Trigonal SrInO6I from first principles

SrInO6I was derived from RaAlO6I (P312; itself a constructed crystal) by replacing Al by In, then replacing Ra by Sr.

We optimised the atoms and lattice with plane-wave r2SCAN in our DFT code, keeping the symmetry. For comparison we relaxed it with the hybrid HSE06 (VASP), PBEsol (our DFT code) and the machine-learned potential PET-MAD-S 1.6.

Computing times, on virtual CPUs of a shared AMD EPYC server
Method | k-points | One run
r2SCAN (our DFT code) | 5×5×4 | 28 s on 1 CPU
PBEsol (our DFT code) | 5×5×4 | 21 s on 1 CPU
r2SCAN+D3(BJ)-ATM (our DFT code) | 5×5×4 | 13 s on 1 CPU
B3LYP (our DFT code) | 3×3×3 | 63 s on 1 CPU
HSE06 (VASP) | 3×3×3 | not given
PET-MAD-S 1.6 | n/a | under 1 s on 1 CPU
One run is the wall time to compute the 9-atom cell from scratch, at fixed geometry with those k-points, plus any analysis of its bands, orbitals and charges, which differs between methods. Semilocal runs correct the energies, forces and stresses of B3LYP (our DFT code) and HSE06 (VASP) for a coarse k-mesh, and a single run's time leaves them out.

Spin-orbit coupling is left out of the properties listed below, though the crystal holds I. The formation energy's elemental references include the I2 molecule. The HSE06 k-mesh is coarse, which can put its gap about 0.05 eV off.

{"space_group": "P312 (No. 149)", "abc_angstrom": [5.403, 5.403, 5.275], "angles": [90, 90, 120], "sites": [["O", "6l", 0.6475, 0.0378, 0.2945], ["In", "1d", 0.3333, 0.6667, 0.5], ["I", "1f", 0.6667, 0.3333, 0.5], ["Sr", "1a", 0, 0, 0]]}

Sr has 6 O at 2.54 Å; In has 6 O at 2.16 Å; I has 6 O at 1.89 Å.

At 0 K, r2SCAN finds no imaginary vibration at the zone centre.

Property | r2SCAN | HSE06 | PBEsol | PET-MAD-S 1.6
Band gap (eV) | 2.95 | 4.21 | 2.24 | n/a
Formation energy (eV/atom) | −1.553 | −1.448 | −1.479 | n/a
Volume per atom (Å³) | 14.82 | 14.80 | 14.76 | 14.88
Mean static permittivity | 8.8 | n/a | 9.6 | n/a
Bulk modulus (GPa) | n/a | n/a | 88 | 86
Harmonic-mean electron mass (m_e) | 0.485 | n/a | 0.478 | n/a
Harmonic-mean hole mass (m_e) | 4.76 | n/a | 4.51 | n/a
Mean electronic permittivity | 3.20 | n/a | 3.49 | n/a
Shear modulus (GPa) | n/a | n/a | 40 | 40

In r2SCAN the gap is indirect; the valence edge is mainly O p.